Relaxed point defects in La2SnO5 (Pnma)

Each is one defect in a periodic cell, named by the atoms that it adds and removes. Nearby atoms may have rearranged, and its site needn't be the most stable one. Unless it was free, the lattice is the bulk crystal's, which may come from another functional.

One interstitial La atom (La25O60Sn12, charge +3), relaxed in r2SCAN:
97
Lattice="-11.1847 0 0 0 0 -11.7977 0 -11.9185 0" pbc="T T T"
La -0.461 -2.988 -11.69
O -8.699 -10.967 -11.281
O -8.702 -6.931 -11.281
O -9.188 -2.987 -11.324
La -7.12 -8.949 -11.027
La -7.043 -5.033 -10.997
La -7.039 -0.948 -10.995
O -5.735 -10.935 -10.622
O -5.734 -6.963 -10.623
O -5.778 -2.992 -10.634
O -2.793 -10.925 -10.495
O -2.793 -6.967 -10.5
Sn -2.089 -8.945 -10.42
O -2.758 -2.987 -10.37
Sn -2.195 -5.069 -10.288
Sn -2.196 -0.905 -10.286
O -0.266 -4.792 -9.916
O -0.267 -1.184 -9.912
O -0.238 -8.946 -9.8
La -10.046 -10.943 -9.207
La -10.045 -6.958 -9.206
O -8.66 -8.95 -9.086
O -8.587 -4.972 -9.045
O -8.588 -1.009 -9.045
La -9.897 -2.991 -8.916
O -3.038 -8.947 -8.66
La -4.502 -10.893 -8.459
La -4.502 -7.003 -8.458
O -3.075 -5.015 -8.537
La -4.498 -2.99 -8.454
O -3.077 -0.964 -8.536
O -5.835 -8.949 -7.889
O -5.792 -4.995 -7.898
O -5.792 -0.987 -7.901
O -8.304 -10.923 -7.275
Sn -7.699 -8.948 -7.307
O -8.308 -6.975 -7.274
Sn -7.632 -5.019 -7.263
Sn -7.632 -0.964 -7.264
O -8.197 -2.992 -7.174
O -0.098 -10.97 -7.141
O -0.1 -6.933 -7.139
O -0.066 -2.992 -7.014
La -1.466 -8.953 -6.708
La -1.493 -4.989 -6.653
La -1.493 -0.995 -6.656
O -3.071 -10.903 -6.446
O -3.072 -7 -6.444
O -3.082 -2.992 -6.429
O -8.156 -8.949 -5.367
O -8.122 -5.013 -5.345
O -8.122 -0.97 -5.346
La -9.719 -10.925 -5.135
La -9.722 -6.974 -5.13
La -9.701 -2.992 -5.093
O -11.109 -4.987 -4.753
O -11.108 -0.995 -4.755
O -11.118 -8.951 -4.746
O -2.939 -5.002 -4.565
O -2.936 -0.978 -4.568
Sn -3.545 -10.897 -4.517
O -2.867 -8.95 -4.533
Sn -3.545 -7.004 -4.515
Sn -3.521 -2.988 -4.491
O -5.386 -10.898 -3.87
O -5.384 -7.001 -3.863
O -5.336 -2.989 -3.782
La -6.788 -8.95 -3.325
La -6.685 -5.009 -3.34
O -8.072 -2.989 -3.282
La -6.685 -0.969 -3.341
O -8.165 -10.95 -3.188
O -8.163 -6.947 -3.186
La -1.183 -5.06 -2.77
La -1.182 -0.918 -2.771
O -2.604 -10.931 -2.722
O -2.602 -6.968 -2.722
O -2.515 -2.989 -2.743
La -1.136 -8.951 -2.613
O -10.959 -10.963 -2.076
O -10.958 -6.938 -2.08
O -10.86 -2.99 -2.089
Sn -8.93 -2.987 -1.517
Sn -9.114 -10.943 -1.427
O -8.511 -8.947 -1.361
Sn -9.114 -6.95 -1.427
O -8.352 -4.951 -1.366
O -8.351 -1.024 -1.367
O -5.516 -8.952 -1.177
O -5.407 -4.984 -1.161
O -5.408 -0.993 -1.162
La -4.173 -10.878 -0.824
La -4.178 -7.023 -0.828
La -4.176 -2.987 -0.815
O -2.545 -8.948 -0.551
O -2.16 -4.755 -0.479
O -2.156 -1.217 -0.477

One interstitial La atom (La25O60Sn12, charge +2, atomic moments summing to 0.7 μB), loosely relaxed in r2SCAN:
97
Lattice="-11.1847 0 0 0 0 -11.7977 0 -11.9185 0" pbc="T T T"
La -0.462 -3.013 -11.656
O -8.719 -10.975 -11.284
O -8.728 -6.921 -11.285
O -9.166 -2.999 -11.317
La -7.127 -8.949 -11.027
La -7.034 -5.026 -10.985
La -7.053 -0.965 -10.999
O -5.754 -10.934 -10.621
O -5.766 -6.998 -10.618
O -5.818 -2.977 -10.639
O -2.829 -10.929 -10.503
O -2.763 -7.059 -10.467
Sn -2.083 -8.986 -10.408
O -2.808 -2.886 -10.393
Sn -2.384 -5.051 -10.335
Sn -2.186 -0.888 -10.278
O -0.417 -4.773 -9.851
O -0.228 -8.989 -9.788
O -0.263 -1.152 -9.837
La -10.04 -10.951 -9.194
La -10.094 -6.951 -9.221
O -8.662 -8.941 -9.089
O -8.622 -4.982 -9.052
O -8.587 -1.018 -9.044
La -9.925 -2.996 -8.92
O -3.029 -8.988 -8.625
La -4.473 -7 -8.466
La -4.484 -2.997 -8.46
O -3.065 -0.934 -8.507
La -4.51 -10.895 -8.441
O -3.065 -5.005 -8.437
O -5.831 -8.935 -7.873
O -5.818 -5.001 -7.947
O -5.793 -1 -7.896
O -8.291 -10.926 -7.275
Sn -7.703 -8.94 -7.311
O -8.329 -6.974 -7.277
Sn -7.647 -5.025 -7.277
Sn -7.634 -0.975 -7.264
O -8.21 -2.998 -7.181
O -0.085 -10.965 -7.121
O -0.093 -6.949 -7.139
O -0.058 -2.975 -7.009
La -1.466 -8.956 -6.699
La -1.483 -4.984 -6.684
La -1.488 -0.988 -6.653
O -3.074 -10.893 -6.433
O -3.062 -7.021 -6.44
O -3.068 -2.97 -6.441
O -8.152 -8.95 -5.369
O -8.105 -5.017 -5.351
O -8.106 -0.97 -5.343
La -9.722 -10.926 -5.125
La -9.726 -6.976 -5.128
La -9.695 -2.991 -5.101
O -11.07 -4.975 -4.769
O -11.11 -8.954 -4.741
O -11.086 -1.002 -4.745
O -2.94 -4.999 -4.588
O -2.936 -0.972 -4.569
Sn -3.54 -10.898 -4.506
O -2.864 -8.95 -4.512
Sn -3.54 -6.998 -4.513
Sn -3.525 -2.985 -4.512
O -5.388 -10.896 -3.877
O -5.399 -7.003 -3.923
O -5.364 -2.987 -3.872
La -6.777 -8.943 -3.327
La -6.671 -5.006 -3.345
O -8.068 -2.991 -3.269
La -6.672 -0.979 -3.334
O -8.148 -10.949 -3.182
O -8.149 -6.948 -3.186
La -1.174 -5.046 -2.79
O -2.543 -2.982 -2.761
La -1.179 -0.93 -2.757
O -2.61 -10.936 -2.71
O -2.623 -6.958 -2.707
La -1.144 -8.947 -2.61
O -10.946 -10.951 -2.109
O -10.941 -6.947 -2.134
O -10.864 -2.986 -2.076
Sn -8.937 -2.991 -1.508
Sn -9.112 -10.943 -1.432
O -8.508 -8.946 -1.36
Sn -9.112 -6.948 -1.435
O -8.35 -4.954 -1.367
O -8.35 -1.026 -1.37
O -5.509 -8.941 -1.18
O -5.403 -4.989 -1.191
O -5.379 -1.007 -1.166
La -4.181 -10.866 -0.83
La -4.161 -7.018 -0.769
La -4.15 -3.017 -0.779
O -2.52 -8.974 -0.563
O -1.959 -4.676 -0.563
O -2.044 -1.206 -0.487

One interstitial Sn atom (La24O60Sn13, charge +4), loosely relaxed in r2SCAN:
97
Lattice="-11.1847 0 0 0 0 -11.7977 0 -11.9185 0" pbc="T T T"
Sn -0.931 -2.979 -11.72
O -8.645 -10.93 -11.236
O -8.645 -6.948 -11.237
O -8.556 -2.98 -11.181
La -7.074 -8.94 -11.01
La -7.007 -4.992 -10.952
La -7.009 -0.969 -10.953
O -5.654 -10.894 -10.615
O -2.704 -10.937 -10.563
O -5.654 -6.987 -10.616
O -2.702 -6.943 -10.566
O -5.593 -2.98 -10.639
Sn -2.05 -8.939 -10.463
O -0.234 -4.497 -10.401
O -2.648 -2.98 -10.356
O -0.233 -1.463 -10.4
Sn -2.155 -5.075 -10.31
Sn -2.154 -0.886 -10.31
O -0.195 -8.94 -9.869
La -9.995 -10.888 -9.198
La -9.995 -6.993 -9.199
La -9.882 -2.98 -9.067
O -8.643 -8.94 -9.046
O -8.647 -5 -9.031
O -8.646 -0.961 -9.031
O -2.998 -8.939 -8.705
La -4.473 -10.874 -8.475
La -4.472 -7.003 -8.476
O -2.97 -5.016 -8.541
La -4.475 -2.981 -8.463
O -2.971 -0.943 -8.541
O -5.799 -4.985 -8.019
O -5.799 -0.976 -8.02
O -5.793 -8.939 -7.873
O -8.262 -10.908 -7.263
Sn -7.649 -8.94 -7.272
O -8.263 -6.971 -7.262
Sn -7.616 -5 -7.294
Sn -7.616 -0.96 -7.294
O -0.114 -10.993 -7.167
O -0.111 -6.883 -7.166
O -8.154 -2.98 -7.244
O -0.081 -2.983 -7.1
La -1.478 -8.936 -6.679
La -1.5 -4.963 -6.572
La -1.497 -1 -6.575
O -3.093 -10.887 -6.411
O -3.096 -6.993 -6.411
O -3.133 -2.98 -6.396
O -8.08 -4.982 -5.366
O -8.08 -0.978 -5.366
O -8.151 -8.939 -5.349
La -9.651 -2.979 -5.203
La -9.713 -10.912 -5.141
La -9.714 -6.968 -5.139
O -11.121 -8.941 -4.766
O -11.068 -4.944 -4.719
O -11.068 -1.016 -4.721
Sn -3.568 -10.9 -4.473
O -2.905 -8.94 -4.492
Sn -3.566 -6.979 -4.472
O -2.944 -4.989 -4.533
O -2.943 -0.971 -4.534
Sn -3.535 -2.98 -4.447
O -5.387 -10.913 -3.753
O -5.384 -6.968 -3.748
O -5.316 -2.979 -3.607
La -6.818 -8.941 -3.301
La -6.774 -4.996 -3.286
La -6.776 -0.963 -3.284
O -8.212 -10.94 -3.171
O -8.21 -6.94 -3.171
O -8.268 -2.98 -3.178
O -2.427 -2.98 -2.77
O -2.579 -10.944 -2.698
O -2.578 -6.934 -2.697
La -1.141 -5.063 -2.742
La -1.138 -0.898 -2.743
La -1.134 -8.938 -2.602
O -10.975 -10.922 -2.018
O -10.974 -6.957 -2.019
O -10.981 -2.979 -1.555
Sn -9.126 -10.928 -1.376
Sn -9.125 -6.951 -1.376
O -8.502 -8.94 -1.336
O -8.441 -4.966 -1.315
Sn -8.975 -2.98 -1.32
O -8.441 -0.994 -1.315
O -5.539 -8.937 -1.179
O -5.478 -4.987 -1.149
O -5.476 -0.973 -1.148
La -4.227 -10.852 -0.86
La -4.224 -7.022 -0.859
La -4.283 -2.982 -0.932
O -2.598 -8.941 -0.566
O -2.197 -4.597 -0.504
O -2.198 -1.362 -0.505

One interstitial Sn atom (La24O60Sn13, charge +2), loosely relaxed in r2SCAN:
97
Lattice="-11.1847 0 0 0 0 -11.7977 0 -11.9185 0" pbc="T T T"
Sn -10.524 -1.008 -11.7
O -9.205 -11.268 -11.335
O -9.205 -2.666 -11.333
O -8.575 -6.959 -11.224
La -6.96 -8.887 -10.961
La -6.955 -5.036 -10.959
La -6.994 -1.002 -10.994
O -5.775 -10.958 -10.619
O -5.653 -6.963 -10.585
O -5.772 -2.965 -10.618
O -2.751 -10.933 -10.416
Sn -2.049 -8.952 -10.36
O -2.658 -6.96 -10.414
Sn -2.049 -4.966 -10.36
O -2.749 -2.986 -10.418
Sn -2.198 -0.999 -10.368
O -0.252 -1.002 -9.783
O -0.213 -8.963 -9.677
O -0.215 -4.961 -9.669
La -10.025 -6.964 -9.173
O -8.57 -8.968 -9.071
O -8.57 -4.957 -9.069
La -10.017 -10.852 -8.974
La -10.016 -3.073 -8.972
O -8.653 -1.003 -9.03
O -3.019 -8.959 -8.601
O -3.018 -4.963 -8.601
O -3.031 -1.002 -8.567
La -4.457 -10.92 -8.452
La -4.386 -6.961 -8.456
La -4.456 -3.003 -8.452
O -5.795 -8.935 -7.943
O -5.793 -4.989 -7.944
O -5.825 -1.003 -7.929
Sn -7.629 -8.935 -7.267
O -8.271 -6.961 -7.28
Sn -7.626 -4.988 -7.267
Sn -7.667 -1.001 -7.264
O -8.261 -10.916 -7.191
O -8.258 -3.007 -7.191
O -0.043 -6.962 -7.078
O -0.092 -10.942 -7.011
O -0.089 -2.982 -7.012
La -1.45 -8.927 -6.665
La -1.448 -4.993 -6.663
La -1.497 -1.006 -6.615
O -3.074 -10.927 -6.423
O -3.021 -6.96 -6.428
O -3.074 -2.999 -6.422
O -8.08 -8.909 -5.332
O -8.081 -5.016 -5.332
O -8.139 -1.005 -5.33
La -9.688 -6.964 -5.11
La -9.729 -10.919 -5.048
La -9.734 -3.01 -5.046
O -11.092 -8.906 -4.729
O -11.092 -5.024 -4.729
O -11.125 -1.002 -4.735
Sn -3.499 -10.915 -4.481
O -2.873 -8.938 -4.536
Sn -3.491 -6.959 -4.493
O -2.873 -4.983 -4.535
Sn -3.501 -3.008 -4.482
O -2.926 -1.002 -4.534
O -5.361 -6.962 -3.938
O -5.33 -10.911 -3.812
O -5.33 -3.013 -3.811
La -6.665 -8.915 -3.289
La -6.664 -5.01 -3.292
La -6.666 -1.004 -3.333
O -8.035 -10.894 -3.228
O -8.035 -3.034 -3.229
O -8.127 -6.964 -3.08
O -2.544 -10.926 -2.71
O -2.564 -6.962 -2.708
O -2.542 -2.998 -2.711
La -1.167 -1.003 -2.673
La -1.129 -8.936 -2.62
La -1.128 -4.992 -2.621
O -10.844 -10.888 -2.365
O -10.843 -3.042 -2.371
O -10.938 -6.964 -1.953
Sn -9.065 -10.876 -1.545
Sn -9.066 -3.052 -1.546
O -8.437 -1.007 -1.448
Sn -9.087 -6.962 -1.339
O -8.431 -8.992 -1.217
O -8.426 -4.934 -1.221
O -5.515 -1.003 -1.153
O -5.46 -8.906 -1.141
O -5.459 -5.016 -1.143
La -4.126 -10.921 -0.809
La -4.032 -6.961 -0.754
La -4.126 -3.004 -0.81
O -2.464 -8.972 -0.509
O -2.461 -4.952 -0.509
O -2.597 -1.003 -0.522

One interstitial Sn atom (La24O60Sn13, charge +3, atomic moments summing to 0.8 μB), loosely relaxed in r2SCAN:
97
Lattice="-11.1847 0 0 0 0 -11.7977 0 -11.9185 0" pbc="T T T"
Sn -10.333 -1 -11.735
O -9.161 -11.237 -11.324
O -9.164 -2.684 -11.325
O -8.573 -6.96 -11.219
La -6.941 -8.869 -10.943
La -6.941 -5.053 -10.943
La -6.912 -1.005 -10.894
O -5.74 -10.939 -10.622
O -5.637 -6.962 -10.588
O -5.738 -2.986 -10.622
O -2.737 -10.935 -10.43
Sn -2.045 -8.949 -10.37
O -2.657 -6.96 -10.418
Sn -2.046 -4.97 -10.37
O -2.738 -2.986 -10.431
Sn -2.194 -1.001 -10.401
O -0.216 -1.002 -9.957
O -0.208 -8.948 -9.689
O -0.207 -4.976 -9.693
La -10.021 -6.963 -9.17
O -8.572 -8.967 -9.075
O -8.572 -4.957 -9.075
O -8.702 -1.003 -9.052
La -10.031 -10.829 -8.986
La -10.031 -3.096 -8.987
O -2.993 -8.96 -8.597
O -2.993 -4.963 -8.597
O -2.971 -1.003 -8.573
La -4.424 -10.912 -8.468
La -4.37 -6.962 -8.46
La -4.424 -3.011 -8.467
O -5.859 -1.003 -8.097
O -5.79 -8.938 -7.985
O -5.789 -4.987 -7.981
Sn -7.614 -8.927 -7.282
O -8.265 -6.962 -7.278
Sn -7.615 -4.995 -7.281
Sn -7.66 -1.001 -7.315
O -8.254 -10.917 -7.22
O -8.253 -3.006 -7.219
O -0.096 -10.956 -7.028
O -0.044 -6.962 -7.048
O -0.094 -2.971 -7.029
La -1.448 -8.931 -6.645
La -1.45 -4.994 -6.645
La -1.508 -1.007 -6.583
O -3.085 -10.929 -6.42
O -3.015 -6.963 -6.424
O -3.084 -2.999 -6.42
O -8.078 -1.004 -5.368
O -8.069 -8.919 -5.347
O -8.07 -5.008 -5.346
La -9.699 -10.932 -5.12
La -9.688 -6.966 -5.099
La -9.701 -2.996 -5.119
O -11.062 -8.96 -4.687
O -11.062 -4.971 -4.689
O -11.094 -1.004 -4.707
Sn -3.526 -10.912 -4.484
O -2.884 -8.939 -4.531
Sn -3.491 -6.961 -4.489
O -2.883 -4.984 -4.531
Sn -3.526 -3.013 -4.485
O -2.946 -1.003 -4.531
O -5.359 -6.961 -3.923
O -5.362 -10.925 -3.824
O -5.361 -3 -3.822
La -6.663 -8.907 -3.301
La -6.664 -5.015 -3.3
La -6.68 -1.004 -3.329
O -8.094 -10.902 -3.23
O -8.094 -3.023 -3.229
O -8.134 -6.962 -3.089
O -2.566 -10.92 -2.72
O -2.551 -6.963 -2.708
O -2.567 -3.005 -2.719
La -1.217 -1.005 -2.686
La -1.139 -8.941 -2.598
La -1.14 -4.985 -2.601
O -10.958 -10.959 -2.02
O -10.958 -2.972 -2.028
O -10.937 -6.963 -1.948
Sn -9.075 -10.804 -1.535
Sn -9.077 -3.118 -1.536
O -8.635 -1.002 -1.415
Sn -9.086 -6.96 -1.336
O -8.399 -8.961 -1.225
O -5.465 -8.92 -1.153
O -8.399 -4.96 -1.225
O -5.464 -5.007 -1.153
O -5.58 -1.004 -1.138
La -4.132 -10.912 -0.813
La -4.046 -6.964 -0.76
La -4.133 -3.014 -0.814
O -2.564 -1.003 -0.553
O -2.487 -8.968 -0.513
O -2.487 -4.959 -0.513

One interstitial Sn atom (La24O60Sn13, charge +1, atomic moments summing to 0.7 μB), loosely relaxed in r2SCAN:
97
Lattice="-11.1847 0 0 0 0 -11.7977 0 -11.9185 0" pbc="T T T"
Sn -10.568 -1.009 -11.699
O -9.3 -11.301 -11.281
O -9.295 -2.64 -11.284
O -8.602 -6.959 -11.203
La -6.975 -8.874 -10.987
La -6.972 -5.052 -10.982
La -7.027 -0.999 -11.045
O -5.781 -10.955 -10.614
O -5.645 -6.964 -10.587
O -5.786 -2.969 -10.616
O -2.758 -10.932 -10.414
Sn -2.048 -8.957 -10.357
O -2.653 -6.96 -10.412
Sn -2.049 -4.962 -10.357
O -2.758 -2.987 -10.414
Sn -2.209 -1 -10.367
O -0.282 -1.006 -9.754
O -0.222 -8.958 -9.646
O -0.223 -4.964 -9.645
La -10.011 -6.961 -9.175
O -8.565 -8.978 -9.077
O -8.564 -4.944 -9.077
La -10.019 -10.863 -8.967
La -10.017 -3.06 -8.964
O -8.637 -1.003 -9.017
O -3.028 -8.958 -8.603
O -3.029 -4.965 -8.603
O -3.046 -1.003 -8.566
La -4.464 -10.927 -8.454
La -4.396 -6.964 -8.458
La -4.467 -2.998 -8.456
O -5.787 -8.937 -7.927
O -5.787 -4.991 -7.926
O -5.806 -1.003 -7.87
Sn -7.628 -8.932 -7.275
O -8.273 -6.961 -7.297
Sn -7.628 -4.99 -7.275
Sn -7.662 -1.001 -7.254
O -8.259 -10.912 -7.189
O -8.256 -3.01 -7.188
O -0.053 -6.963 -7.085
O -0.105 -10.943 -7.002
O -0.105 -2.982 -7
La -1.45 -8.928 -6.668
La -1.45 -4.996 -6.668
La -1.497 -1.003 -6.621
O -3.082 -10.923 -6.421
O -3.023 -6.961 -6.426
O -3.083 -3.001 -6.421
O -8.088 -8.899 -5.346
O -8.088 -5.028 -5.346
O -8.16 -1.003 -5.334
La -9.691 -6.962 -5.114
La -9.738 -10.922 -5.025
La -9.738 -3.004 -5.024
O -11.1 -8.9 -4.735
O -11.102 -5.027 -4.735
O -11.14 -1.004 -4.731
Sn -3.489 -10.917 -4.476
O -2.861 -8.939 -4.529
Sn -3.482 -6.959 -4.487
O -2.862 -4.981 -4.529
Sn -3.491 -3.003 -4.476
O -2.913 -1.001 -4.532
O -5.357 -6.962 -3.952
O -5.316 -10.912 -3.801
O -5.316 -3.012 -3.798
O -8.036 -10.882 -3.302
La -6.676 -8.915 -3.304
La -6.673 -5.01 -3.306
O -8.035 -3.046 -3.298
La -6.686 -1.003 -3.334
O -8.144 -6.959 -3.133
O -2.526 -10.933 -2.707
O -2.556 -6.962 -2.703
O -2.527 -2.99 -2.707
La -1.134 -1.003 -2.655
La -1.104 -8.946 -2.613
La -1.109 -4.982 -2.613
O -10.787 -10.878 -2.369
O -10.792 -3.054 -2.377
O -10.942 -6.96 -1.974
Sn -8.988 -10.871 -1.53
Sn -8.998 -3.059 -1.534
Sn -9.086 -6.959 -1.354
O -8.403 -1.01 -1.435
O -8.407 -8.938 -1.243
O -8.403 -4.981 -1.239
O -5.5 -1.005 -1.169
O -5.443 -8.904 -1.149
O -5.443 -5.021 -1.147
La -4.13 -10.931 -0.815
La -4.031 -6.963 -0.755
La -4.128 -2.995 -0.813
O -2.449 -8.974 -0.507
O -2.449 -4.952 -0.506
O -2.625 -1.002 -0.516

O in place of one La atom (La23O61Sn12, charge +1, atomic moments summing to 1.7 μB), loosely relaxed in r2SCAN:
96
Lattice="-11.1847 0 0 0 0 -11.7977 0 -11.9185 0" pbc="T T T"
O -8.64 -10.948 -11.269
O -8.656 -6.947 -11.268
O -8.707 -3.001 -11.258
La -7.053 -8.918 -11.061
La -7.089 -5.005 -11.045
La -7.044 -1.019 -11.043
O -5.686 -10.918 -10.624
O -5.654 -6.954 -10.625
O -5.702 -3.03 -10.644
O -2.695 -2.97 -10.456
O -2.729 -10.954 -10.415
Sn -2.062 -8.972 -10.364
O -2.626 -6.962 -10.422
Sn -2.055 -4.958 -10.401
Sn -2.084 -0.999 -10.382
O -0.187 -4.933 -9.822
O -0.233 -9.056 -9.646
O -0.298 -0.953 -9.552
La -9.894 -10.95 -9.298
La -10.085 -6.966 -9.236
La -10.012 -3.002 -9.178
O -8.616 -8.908 -9.129
O -8.629 -5.059 -9.058
O -8.62 -1.026 -9.083
O -3.038 -8.95 -8.607
O -3.001 -4.954 -8.624
O -3.12 -1.028 -8.647
La -4.497 -10.918 -8.518
La -4.419 -6.955 -8.524
La -4.523 -3.031 -8.547
O -5.774 -8.911 -7.967
O -5.815 -1.035 -7.996
O -5.8 -5.014 -7.919
O -8.139 -10.927 -7.411
Sn -7.632 -8.985 -7.384
Sn -7.65 -5.015 -7.309
O -8.292 -3.034 -7.338
Sn -7.648 -0.992 -7.3
O -8.252 -7.021 -7.172
O -0.102 -6.892 -7.141
O -0.108 -2.941 -7.008
La -1.66 -1.141 -6.843
O -11.068 -11.063 -6.74
La -1.474 -4.967 -6.656
La -1.53 -8.819 -6.609
O -2.958 -10.961 -6.464
O -3.042 -6.935 -6.41
O -3.136 -2.991 -6.434
O -10.551 -11.275 -5.478
O -8.044 -8.867 -5.421
O -8.125 -4.939 -5.376
O -7.979 -1.217 -5.387
La -9.581 -3.037 -5.166
La -9.799 -6.949 -5.088
O -10.989 -0.525 -4.962
O -0.211 -8.544 -4.701
O -11.076 -4.943 -4.713
O -3.014 -8.952 -4.563
O -2.747 -1.03 -4.57
Sn -3.495 -10.958 -4.528
Sn -3.548 -6.95 -4.469
O -2.873 -4.961 -4.526
Sn -3.514 -2.987 -4.46
O -5.352 -10.986 -3.942
O -5.412 -6.924 -3.908
O -5.343 -2.998 -3.79
La -6.723 -8.97 -3.258
La -6.748 -4.983 -3.278
La -6.785 -0.973 -3.331
O -8.195 -6.976 -3.187
O -8.181 -3.003 -3.185
O -8.007 -10.902 -3.054
O -2.582 -10.933 -2.734
O -2.6 -6.957 -2.704
O -2.557 -2.962 -2.689
La -1.157 -8.927 -2.595
La -1.152 -4.971 -2.596
La -1.196 -0.948 -2.457
O -10.978 -2.917 -2.103
O -11.027 -6.931 -1.93
O -11.057 -10.936 -1.789
Sn -9.135 -10.927 -1.435
Sn -9.146 -6.958 -1.407
O -8.521 -4.971 -1.369
Sn -9.138 -2.985 -1.415
O -8.527 -8.931 -1.326
O -8.529 -1.012 -1.347
O -5.506 -8.939 -1.183
O -5.53 -4.992 -1.176
O -5.494 -1.004 -1.142
La -4.154 -10.925 -0.776
La -4.101 -6.956 -0.753
La -4.167 -3.006 -0.811
O -2.555 -8.962 -0.496
O -2.549 -4.966 -0.532
O -2.501 -0.985 -0.532

O in place of one La atom (La23O61Sn12, charge -1), loosely relaxed in r2SCAN:
96
Lattice="-11.1847 0 0 0 0 -11.7977 0 -11.9185 0" pbc="T T T"
O -8.61 -10.924 -11.222
O -8.6 -6.929 -11.236
O -8.646 -2.985 -11.239
La -7.037 -8.909 -11.008
La -7.059 -4.962 -11.02
La -7.037 -1.005 -11.009
O -5.661 -10.91 -10.624
O -5.633 -6.93 -10.61
O -5.657 -2.996 -10.634
O -2.677 -2.958 -10.472
O -2.723 -10.932 -10.437
Sn -2.05 -8.954 -10.377
O -2.644 -6.951 -10.433
Sn -2.048 -4.955 -10.417
Sn -2.065 -0.975 -10.417
O -0.175 -4.94 -9.874
O -0.198 -9.03 -9.743
O -0.236 -0.95 -9.716
La -9.894 -10.935 -9.212
La -10.044 -6.954 -9.219
La -10.031 -2.976 -9.203
O -8.621 -8.902 -9.077
O -8.623 -4.964 -9.119
O -8.611 -1.029 -9.081
O -3.055 -0.999 -8.654
O -2.995 -8.94 -8.6
O -2.968 -4.949 -8.625
La -4.488 -10.899 -8.512
La -4.404 -6.946 -8.516
La -4.467 -3.006 -8.548
O -5.796 -8.871 -8.009
O -5.797 -1.042 -8.03
O -5.802 -4.977 -7.944
O -8.051 -10.92 -7.485
Sn -7.635 -8.939 -7.3
O -8.327 -6.926 -7.326
Sn -7.667 -4.976 -7.348
O -8.325 -3.003 -7.33
Sn -7.628 -0.975 -7.302
O -0.119 -6.918 -7.149
O -0.127 -2.99 -7.071
O -0.039 -11.074 -6.855
La -1.602 -1.099 -6.77
La -1.473 -8.866 -6.555
La -1.449 -4.972 -6.636
O -3.039 -10.944 -6.448
O -3.048 -6.955 -6.392
O -3.132 -2.993 -6.417
O -10.338 -11.913 -5.949
O -7.915 -8.753 -5.376
O -8.083 -4.924 -5.392
O -7.831 -1.225 -5.373
La -9.679 -6.978 -5.153
La -9.596 -2.966 -5.194
O -11.14 -0.704 -4.915
O -0.196 -8.463 -4.653
O -11.033 -4.898 -4.709
Sn -3.518 -10.944 -4.508
O -2.999 -8.945 -4.531
Sn -3.538 -6.944 -4.45
O -2.864 -4.961 -4.518
Sn -3.524 -2.989 -4.453
O -2.844 -1.017 -4.549
O -5.358 -10.957 -3.876
O -5.385 -6.891 -3.827
O -5.339 -3.008 -3.737
La -6.809 -8.962 -3.318
La -6.776 -4.963 -3.268
La -6.789 -0.958 -3.284
O -8.239 -6.935 -3.151
O -8.227 -2.983 -3.169
O -7.981 -10.919 -2.951
O -2.559 -10.921 -2.735
O -2.569 -6.947 -2.695
O -2.526 -2.955 -2.708
La -1.116 -8.917 -2.576
La -1.119 -4.959 -2.602
La -1.151 -0.929 -2.525
O -11.006 -2.921 -1.978
O -11.052 -6.9 -1.79
O -11.052 -10.936 -1.743
Sn -9.137 -10.918 -1.366
Sn -9.15 -6.94 -1.358
Sn -9.142 -2.97 -1.376
O -8.569 -8.91 -1.293
O -8.523 -4.952 -1.331
O -8.542 -1.01 -1.295
O -5.516 -8.91 -1.156
O -5.532 -4.96 -1.173
O -5.488 -0.994 -1.13
La -4.168 -10.889 -0.797
La -4.129 -6.946 -0.777
La -4.149 -2.983 -0.819
O -2.497 -0.967 -0.567
O -2.563 -8.939 -0.506
O -2.554 -4.954 -0.545
